Relaxed surfaces of Ta2Cr2C3 (R-3m)

Miller indices refer to the conventional cell with roughly a = 3.0 Å, c = 27.9 Å. A slab's termination, or an adsorbate's site, needn't be the most stable one. Unless it was free, the lattice is the bulk crystal's, which may come from another functional.

A (0001) slab (3 C, 2 Cr and 2 Ta atoms), relaxed in RPBE:
7
Lattice="3.0833 0 0 -1.5416 2.6702 0 0 0 22.1603" pbc="T T F"
Cr 0 0 7.476
C 0 1.78 8.327
Ta 1.542 0.89 9.737
C 0 0 11.08
Ta 0 1.78 12.423
C 1.542 0.89 13.833
Cr 0 0 14.684

A (0001) slab with O added as an adsorbate (12 C, 8 Cr, 1 O and 8 Ta atoms, net moment 3.4 μB), relaxed in RPBE with the first 16 atoms held:
29
Lattice="6.1666 0 0 -3.0833 5.3404 0 0 0 22.1603" pbc="T T F"
Cr 0 0 6.226
Cr 3.083 0 6.226
Cr -1.542 2.67 6.226
Cr 1.542 2.67 6.226
C 0 1.78 7.077
C 3.083 1.78 7.077
C -1.542 4.45 7.077
C 1.542 4.45 7.077
Ta 1.542 0.89 8.487
Ta 4.625 0.89 8.487
Ta 0 3.56 8.487
Ta 3.083 3.56 8.487
C 0 0 9.83
C 3.083 0 9.83
C -1.542 2.67 9.83
C 1.542 2.67 9.83
Ta -0.018 1.791 11.141
Ta 3.101 1.791 11.141
Ta -1.542 4.43 11.141
Ta 1.542 4.451 11.268
C 1.542 0.89 12.337
C 4.625 0.864 12.66
C 0.023 3.574 12.659
C 3.06 3.574 12.659
Cr -1.542 2.671 13.383
Cr 0.17 0.099 13.478
Cr 2.913 0.099 13.478
Cr 1.542 2.473 13.479
O 1.542 0.888 14.691

A (0001) slab with O added as an adsorbate (12 C, 8 Cr, 1 O and 8 Ta atoms, net moment 3 μB), relaxed in RPBE with the first 16 atoms held:
29
Lattice="6.1666 0 0 -3.0833 5.3404 0 0 0 22.1603" pbc="T T F"
Cr 0 0 6.226
Cr 3.083 0 6.226
Cr -1.542 2.67 6.226
Cr 1.542 2.67 6.226
C 0 1.78 7.077
C 3.083 1.78 7.077
C -1.542 4.45 7.077
C 1.542 4.45 7.077
Ta 1.542 0.89 8.487
Ta 4.625 0.89 8.487
Ta 0 3.56 8.487
Ta 3.083 3.56 8.487
C 0 0 9.83
C 3.083 0 9.83
C -1.542 2.67 9.83
C 1.542 2.67 9.83
Ta -1.543 4.451 11.124
Ta -0.027 1.765 11.184
Ta 3.108 1.766 11.181
Ta 1.541 4.481 11.184
C 1.542 0.918 12.509
C 0.022 3.548 12.512
C 3.059 3.546 12.509
C 4.627 0.889 12.742
Cr 1.541 2.671 13.375
Cr -1.543 2.845 13.488
Cr -2.92 5.246 13.49
Cr -0.152 5.255 13.488
O -1.545 4.452 14.68

A (0001) slab (12 C, 8 Cr and 8 Ta atoms), relaxed in RPBE with the first 16 atoms held:
28
Lattice="6.1666 0 0 -3.0833 5.3404 0 0 0 22.1603" pbc="T T F"
Cr 0 0 6.226
Cr 3.083 0 6.226
Cr -1.542 2.67 6.226
Cr 1.542 2.67 6.226
C 0 1.78 7.077
C 3.083 1.78 7.077
C -1.542 4.45 7.077
C 1.542 4.45 7.077
Ta 1.542 0.89 8.487
Ta 4.625 0.89 8.487
Ta 0 3.56 8.487
Ta 3.083 3.56 8.487
C 0 0 9.83
C 3.083 0 9.83
C -1.542 2.67 9.83
C 1.542 2.67 9.83
Ta 0 1.78 11.171
Ta 3.084 1.78 11.171
Ta -1.542 4.451 11.171
Ta 1.542 4.451 11.171
C 1.542 0.89 12.582
C 4.625 0.891 12.582
C 0 3.561 12.581
C 3.083 3.561 12.581
Cr 0 0 13.431
Cr 3.083 0 13.431
Cr -1.542 2.671 13.431
Cr 1.542 2.67 13.432
